Relaxed structures from a DFT study of N on O's site in amorphous In-Ga-Zn oxide (In:Ga:Zn = 3:1:1)

They can include metastable forms and reference structures, such as a clean host or a free molecule. Learned potentials proposed many of the starting structures, and made any amorphous part.

A periodic cell (Ga14In42NO97Zn14, charge -1), relaxed in HSE06:
168
Lattice="13.0071 0 0 0 13.0071 0 0 0 13.0071" pbc="T T T"
O 3.138 5.835 0.027
O 2.261 8.525 0.022
O 3.656 11.272 0.233
O 8.133 8.343 0.274
O 6.37 10.502 0.264
O 10.349 5.732 0.507
Ga 4.989 5.998 0.513
Ga 11.63 7.077 0.622
Zn 11.52 10.367 0.61
O 9.001 0.783 0.75
O 6.889 5.487 0.728
Ga 1.796 6.874 0.71
Zn 8.382 10.343 0.742
Ga 8.044 2.273 0.857
In 3.228 3.437 0.923
In 1.863 10.357 0.948
In 12.552 2.398 0.993
O 1.169 3.742 1.009
O 5.38 7.694 1.211
O 1.579 12.61 1.242
Ga 3.25 0.377 1.363
Ga 5.088 10.987 1.422
O 6.284 2.255 1.505
O 12.008 8.685 1.529
O 4.455 4.798 1.996
In 7.418 7.289 1.978
O 11.621 11.768 2.053
O 4.774 12.679 2.233
O 8.589 3.422 2.259
Zn 9.823 12.98 2.275
O 11.73 3.667 2.37
In 6.526 4.212 2.359
In 10.074 4.999 2.444
N 8.828 11.249 2.379
O 1.777 6.671 2.506
O 3.39 1.951 2.585
O 11.908 6.379 2.679
O 1.203 10.133 2.841
In 0.416 4.965 2.883
O 4.437 10.133 2.884
O 9.095 6.717 3.029
O 0.265 1.553 3.075
In 0.388 12.177 3.121
In 5.507 1.427 3.288
Ga 12.234 8.094 3.269
Zn 10.464 10.796 3.362
In 3.499 5.888 3.491
O 6.365 6.022 3.454
O 7.421 8.865 3.521
O 10.257 1.158 3.792
Ga 1.986 1.694 3.814
O 2.101 4.252 3.832
O 2.231 12.845 3.888
In 7.603 11.351 4.016
O 7.234 0.517 4.15
In 11.77 2.624 4.239
In 5.483 8.789 4.199
Zn 2.129 9.032 4.167
O 10.934 9.129 4.169
In 8.582 2.406 4.28
O 6.502 3.195 4.257
In 3.94 11.728 4.338
O 3.671 7.799 4.425
O 9.931 4.077 4.479
In 9.134 8.086 4.574
O 0.325 8.168 4.797
O 12.211 11.731 4.816
O 12.555 4.547 5.002
O 5.854 10.742 5.115
O 4.715 0.616 5.154
In 6.268 5.191 5.31
O 9.264 11.575 5.259
O 4.188 5.262 5.362
O 2.843 10.373 5.396
Zn 10.761 12.959 5.438
O 1.923 2.134 5.591
Ga 10.889 5.139 5.666
In 12.345 9.92 5.716
O 10.431 6.908 5.776
In 2.074 4.33 5.921
O 6.073 7.436 5.898
O 11.8 1.706 6.105
In 6.817 0.8 6.232
O 8.654 1.761 6.282
O 1.94 6.361 6.507
In 3.929 7.06 6.548
O 8.575 8.97 6.458
In 3.598 1.415 6.756
Ga 0.553 7.448 6.774
O 7.01 4.374 6.978
Zn 5.55 10.757 7.075
Zn 0.381 1.935 7.154
Ga 7.235 7.922 7.229
O 0.71 9.21 7.157
O 3.549 3.535 7.3
O 10.998 9.967 7.293
In 9.114 11.146 7.266
O 10.455 4.494 7.353
In 2.424 10.446 7.405
O 7.03 12.13 7.478
O 10.57 12.74 7.539
O 0.811 3.946 7.622
In 10.257 7.944 7.649
O 5.527 1.628 7.698
In 10.291 1.869 7.652
O 4.066 11.938 7.712
O 3.66 8.772 7.774
O 12.26 6.861 7.998
O 0.954 11.841 7.983
O 8.431 6.818 8.068
O 2.029 1.427 8.211
O 4.997 6.182 8.225
O 6.304 9.195 8.243
Zn 12.041 11.583 8.209
In 5.395 3.993 8.268
In 8.472 4.786 8.479
In 12.111 4.591 8.581
O 12.037 2.398 8.889
In 2.236 3.335 9.031
In 5.607 12.972 9.033
O 9.234 2.936 9.059
O 8.794 10.755 9.286
In 4.745 7.881 9.354
In 1.934 12.849 9.528
O 10.313 8.388 9.705
Ga 7.191 10.059 9.683
O 6.888 4.1 9.771
O 4.148 3.396 9.901
O 11.98 11.061 10.07
O 3.003 6.911 10.187
O 5.928 11.258 10.191
In 12.116 7.47 10.285
O 3.887 0.194 10.387
O 11.918 5.427 10.446
O 0.79 8.619 10.547
Zn 10.251 10.369 10.509
O 2.195 10.923 10.461
O 6.434 1.137 10.624
In 8.261 2.014 10.562
O 7.296 8.58 10.741
O 9.94 0.798 10.795
In 11.839 1.654 10.846
O 1.753 4.216 10.801
Ga 0.448 10.405 10.834
O 0.663 0.64 10.922
O 8.914 5.684 10.937
In 3.653 5.158 11.075
O 4.3 9.079 11.097
Ga 2.511 8.314 11.211
In 4.148 11.226 11.228
In 4.719 1.988 11.408
In 9.118 7.688 11.463
O 5.501 6.422 11.637
In 7.067 4.92 11.671
Zn 10.422 4.757 11.833
Zn 0.299 4.659 11.938
O 11.814 3.353 12.14
O 11.094 7.992 12.085
O 8.17 3.186 12.275
O 4.795 3.869 12.431
In 6.056 8.562 12.425
O 9.959 10.858 12.444
Zn 10.039 12.826 12.453
O 0.256 10.786 12.639
Zn 0.493 12.787 12.636
O 11.872 0.765 12.971
O 3.412 1.529 12.958
O 0.228 6.344 12.952
